Relaxed crystal structures

Mg2Te3O8 (C2/c), relaxed in HSE06+D3:
{"group": "C2/c", "cell": {"a": 12.457, "b": 5.149, "c": 11.45, "beta": 98.58}, "sites": [["Mg", "8f", 0.2319, 0.1947, 0.3525], ["Te", "4e", 0, 0.8346, 0.25], ["Te", "8f", 0.1347, 0.192, 0.0549], ["O", "8f", 0.0805, 0.0629, 0.3544], ["O", "8f", 0.1134, 0.1331, 0.6354], ["O", "8f", 0.1975, 0.3592, 0.1926], ["O", "8f", 0.2362, 0.4887, 0.9725]]}

Zn2Te3O8 (C2/c), relaxed in HSE06+D3:
{"group": "C2/c", "cell": {"a": 12.55, "b": 5.139, "c": 11.658, "beta": 99.43}, "sites": [["Zn", "8f", 0.2274, 0.2171, 0.3438], ["Te", "4e", 0, 0.8572, 0.25], ["Te", "8f", 0.1353, 0.2034, 0.0521], ["O", "8f", 0.0808, 0.0827, 0.3558], ["O", "8f", 0.1125, 0.1072, 0.64], ["O", "8f", 0.1944, 0.3864, 0.1866], ["O", "8f", 0.2355, 0.5194, 0.4639]]}

Y2MoTe3O12 (Pnma), relaxed in HSE06+D3:
{"group": "Pnma", "cell": {"a": 17.279, "b": 11.012, "c": 5.157}, "sites": [["Y", "8d", 0.0609, 0.0775, 0.2462], ["Mo", "4c", 0.1775, 0.25, 0.7361], ["Te", "4c", 0.4513, 0.25, 0.7817], ["Te", "8d", 0.171, 0.5862, 0.7277], ["O", "4c", 0.0374, 0.25, 0.4882], ["O", "4c", 0.1198, 0.25, 0.0225], ["O", "4c", 0.2699, 0.25, 0.8512], ["O", "4c", 0.3577, 0.25, 0.3545], ["O", "8d", 0.0108, 0.6154, 0.098], ["O", "8d", 0.0714, 0.564, 0.5824], ["O", "8d", 0.1596, 0.5108, 0.0412], ["O", "8d", 0.1719, 0.1181, 0.5376]]}

In(TeO3)F (P21/c), relaxed in HSE06+D3:
{"group": "P2_1/c", "cell": {"a": 8.087, "b": 5.367, "c": 7.864, "beta": 89.96}, "sites": [["In", "4e", 0.14, 0.2236, 0.324], ["Te", "4e", 0.2967, 0.7007, 0.1437], ["O", "4e", 0.0983, 0.6067, 0.6726], ["O", "4e", 0.1625, 0.0807, 0.5716], ["O", "4e", 0.2747, 0.5573, 0.3613], ["F", "4e", 0.3794, 0.0404, 0.2891]]}

In(TeO3)F (P21/c), relaxed in HSE06+D3:
{"group": "P2_1/c", "cell": {"a": 4.25, "b": 10.574, "c": 8.289, "beta": 100.05}, "sites": [["In", "4e", 0.0601, -0.0013, 0.2081], ["Te", "4e", 0.2219, 0.2814, 0.0446], ["O", "4e", -0.008, 0.127, 0.9993], ["O", "4e", 0.1657, 0.1743, 0.3229], ["O", "4e", 0.8863, 0.1196, 0.589], ["F", "4e", 0.5606, 0.9807, 0.2046]]}
